Relaxed point defects in Mg4PdGa3 (Pmm2)

Each is one defect in a periodic cell, named by the atoms that it adds and removes. Nearby atoms may have rearranged, and its site needn't be the most stable one. Unless it was free, the lattice is the bulk crystal's, which may come from another functional.

One Mg vacancy (Ga24Mg31Pd8), relaxed in r2SCAN:
63
Lattice="6.5294 8.6151 0 -6.5294 0 -10.3558 -13.0588 17.2302 -20.7116" pbc="T T T"
Ga -14.599 21.537 -28.54
Mg -14.707 17.245 -25.678
Mg -11.41 21.523 -25.678
Ga -13.059 19.384 -24.794
Ga -9.794 23.691 -24.828
Pd -13.059 17.219 -23.433
Pd -9.781 21.527 -23.43
Mg -11.396 15.074 -22.508
Mg -11.42 19.384 -22.51
Mg -8.138 19.384 -22.506
Mg -8.193 23.689 -22.508
Mg -13.059 13.094 -20.741
Mg -13.059 17.062 -20.741
Mg -9.808 17.388 -20.689
Mg -9.808 21.38 -20.689
Ga -11.624 10.769 -19.683
Ga -11.209 15.076 -19.68
Ga -8.38 15.077 -19.68
Ga -7.965 19.384 -19.683
Ga -7.942 12.894 -18.173
Ga -8.07 17.231 -18.184
Ga -4.989 17.231 -18.184
Ga -4.989 21.537 -18.184
Mg -9.704 10.769 -17.347
Mg -6.529 15.101 -17.259
Mg -9.794 15.076 -17.227
Mg -6.529 19.384 -17.154
Mg -8.155 8.619 -15.352
Mg -8.155 12.919 -15.352
Mg -4.904 12.919 -15.352
Mg -4.881 17.245 -15.322
Ga -6.529 10.769 -14.505
Ga -6.529 15.083 -14.474
Ga -3.265 15.076 -14.473
Ga -3.217 19.384 -14.507
Pd -6.529 8.615 -13.101
Pd -6.529 12.922 -13.101
Pd -3.277 12.912 -13.074
Pd -3.252 17.241 -13.074
Mg -4.866 6.464 -12.152
Mg -1.639 10.769 -12.155
Mg -1.663 15.079 -12.152
Mg -4.921 10.769 -12.15
Mg -6.529 4.476 -10.385
Mg -6.529 8.443 -10.386
Mg -3.251 8.772 -10.333
Mg -3.251 12.765 -10.333
Ga -5.145 2.154 -9.295
Ga -4.679 6.462 -9.325
Ga -1.85 6.461 -9.325
Ga -1.384 10.769 -9.295
Ga -1.412 8.644 -7.817
Ga 1.412 8.644 -7.817
Ga 1.412 12.894 -7.817
Mg -3.355 2.154 -6.991
Mg 0 6.436 -6.903
Mg -3.265 6.461 -6.871
Mg -1.648 4.293 -4.966
Mg 1.625 8.619 -4.996
Ga 3.217 10.769 -4.151
Ga 0 6.455 -4.118
Pd 0 4.319 -2.722
Pd 3.252 8.626 -2.718

One Pd vacancy (Ga24Mg32Pd7), relaxed in r2SCAN:
63
Lattice="6.5294 8.6151 0 -6.5294 0 -10.3558 -13.0588 17.2302 -20.7116" pbc="T T T"
Ga -17.718 17.23 -28.502
Ga -14.423 21.529 -28.531
Mg -14.691 17.23 -25.737
Mg -11.438 21.53 -25.684
Ga -13.059 19.368 -24.832
Ga -9.79 23.689 -24.837
Pd -13.059 17.23 -23.431
Pd -9.794 21.538 -23.414
Mg -11.451 15.026 -22.496
Mg -8.205 19.35 -22.535
Mg -11.451 19.435 -22.496
Mg -8.137 23.641 -22.496
Mg -13.059 12.866 -20.784
Mg -9.834 17.23 -20.79
Mg -9.794 12.923 -20.666
Mg -6.529 17.23 -20.467
Ga -11.367 10.757 -19.709
Ga -11.457 15.071 -19.677
Ga -8.222 15.088 -19.709
Ga -8.222 19.372 -19.709
Ga -11.127 8.615 -18.169
Ga -7.894 12.931 -18.175
Ga -8.461 17.23 -18.169
Ga -5.165 21.529 -18.175
Mg -9.782 11.002 -17.272
Mg -9.807 14.843 -17.272
Mg -6.529 15.312 -17.313
Mg -6.529 19.149 -17.313
Mg -4.897 17.23 -15.381
Mg -8.15 12.93 -15.328
Mg -4.909 12.93 -15.328
Mg -8.134 8.615 -15.198
Ga -6.529 10.76 -14.482
Ga -6.529 15.092 -14.476
Ga -3.268 15.074 -14.481
Ga -3.268 19.386 -14.481
Pd -6.529 12.884 -13.111
Pd -3.265 12.923 -13.059
Pd -3.445 17.23 -13.109
Mg -4.854 6.495 -12.179
Mg -4.854 10.735 -12.179
Mg -1.675 15.11 -12.179
Mg -1.607 10.82 -12.14
Mg -6.529 4.364 -10.428
Mg -3.224 8.615 -10.435
Mg -3.265 4.308 -10.31
Mg 0 8.615 -10.34
Ga -4.837 6.473 -9.353
Ga -4.927 2.159 -9.321
Ga -1.602 6.456 -9.321
Ga -1.602 10.774 -9.321
Ga -1.87 8.615 -7.79
Ga 1.364 12.931 -7.82
Mg -3.277 2.387 -6.917
Mg -3.252 6.228 -6.917
Mg 0 6.705 -6.878
Mg 0 10.525 -6.878
Mg -1.621 4.3 -4.972
Mg 1.605 8.615 -4.842
Ga 0 6.47 -4.126
Ga 3.268 10.771 -4.125
Pd 0 4.346 -2.755
Pd 3.445 8.615 -2.753

One Ga vacancy (Ga23Mg32Pd8), relaxed in r2SCAN:
63
Lattice="6.5294 8.6151 0 -6.5294 0 -10.3558 -13.0588 17.2302 -20.7116" pbc="T T T"
Mg -16.329 21.489 -31.025
Ga -17.956 17.234 -28.587
Ga -14.707 21.552 -28.539
Mg -14.702 17.1 -25.683
Mg -11.426 21.384 -25.619
Ga -13.306 19.384 -24.854
Ga -9.946 23.675 -24.816
Pd -13.093 17.246 -23.399
Pd -9.76 21.522 -23.399
Mg -11.426 19.384 -22.706
Mg -8.162 23.691 -22.549
Mg -11.426 15.118 -22.44
Mg -8.143 19.384 -22.441
Mg -13.035 12.956 -20.741
Mg -9.818 12.956 -20.741
Mg -9.8 17.279 -20.669
Ga -11.426 10.769 -19.71
Ga -8.162 15.076 -19.709
Ga -8.037 19.384 -19.662
Ga -11.426 15.061 -19.641
Ga -11.426 8.65 -18.151
Ga -11.426 12.887 -18.151
Ga -8.145 12.937 -18.183
Ga -8.178 17.216 -18.183
Mg -9.776 10.769 -17.225
Mg -9.823 15.065 -17.237
Mg -6.5 15.088 -17.237
Mg -6.547 19.384 -17.225
Mg -4.897 12.806 -15.352
Mg -8.151 8.485 -15.327
Mg -8.151 13.053 -15.327
Mg -4.897 17.384 -15.263
Ga -6.705 10.769 -14.52
Ga -6.377 15.093 -14.461
Ga -3.417 15.093 -14.461
Ga -3.018 19.384 -14.498
Pd -6.516 8.614 -13.094
Pd -6.516 12.923 -13.094
Pd -3.278 12.923 -13.094
Pd -3.231 17.246 -13.043
Mg -4.897 10.769 -12.24
Mg -1.632 15.076 -12.193
Mg -4.897 6.419 -12.084
Mg -1.651 10.769 -12.085
Mg -6.506 8.581 -10.386
Mg -3.288 8.581 -10.386
Mg 0.006 8.664 -10.313
Mg 0.006 12.874 -10.313
Ga -1.632 6.461 -9.353
Ga -4.897 6.477 -9.285
Ga -1.758 10.769 -9.306
Ga -4.897 4.304 -7.876
Ga -1.616 8.601 -7.827
Mg -3.326 2.154 -7.024
Mg 0.062 10.769 -7.024
Mg 0.029 6.45 -6.882
Mg -3.294 6.473 -6.882
Mg -1.643 4.437 -4.971
Mg 1.632 8.732 -4.996
Ga 3.44 10.769 -4.164
Ga 0.152 6.444 -4.105
Pd -0.034 4.292 -2.688
Pd 3.251 8.614 -2.739
